Relaxed structures from a DFT study of Si3Ge (P-4m2) with Al on 4.17% of the Si sites (1.5×10²¹ cm⁻³); ordered alloy, periodic array of neutral dopants, site beside 2 Si and 2 Ge, at the undoped r2SCAN lattice

They can include metastable forms, forms that only their symmetry keeps from distorting, and reference structures, such as a clean host or a free molecule. Many lattices were held, and may come from another functional.

A doped cell (AlGe8Si23), relaxed in r2SCAN on the undoped crystal's lattice:
{"group": "Fmm2", "cell": {"a": 15.542, "b": 15.542, "c": 10.985}, "sites": [["Al", "4a", 0, 0, 0.7464], ["Ge", "8d", 0.1242, 0, 0.3754], ["Ge", "8d", 0.1268, 0, 0.8772], ["Ge", "16e", 0.1254, 0.2493, 0.8742], ["Si", "4a", 0, 0, 0.2472], ["Si", "8b", 0.25, 0.25, 0.2471], ["Si", "8c", 0, 0.1241, 0.1249], ["Si", "8c", 0, 0.1288, 0.6219], ["Si", "8c", 0, 0.2488, 0.2467], ["Si", "8d", 0.2494, 0, 0.2485], ["Si", "16e", 0.125, 0.126, 0.5018], ["Si", "16e", 0.1258, 0.1247, 0.0035], ["Si", "16e", 0.2495, 0.1252, 0.6258]]}

A doped cell (AlGe8Si23), relaxed in r2SCAN on the undoped crystal's lattice:
{"group": "I-42m", "cell": {"a": 10.99, "c": 10.985}, "sites": [["Al", "2b", 0, 0, 0.5], ["Ge", "16j", 0.0008, 0.2509, 0.7507], ["Si", "2a", 0, 0, 0], ["Si", "4c", 0, 0.5, 0], ["Si", "8i", 0.124, 0.124, 0.1227], ["Si", "8i", 0.1284, 0.1284, 0.6249], ["Si", "8i", 0.2487, 0.2487, 0.0009], ["Si", "16j", 0.1242, 0.3749, 0.3786]]}
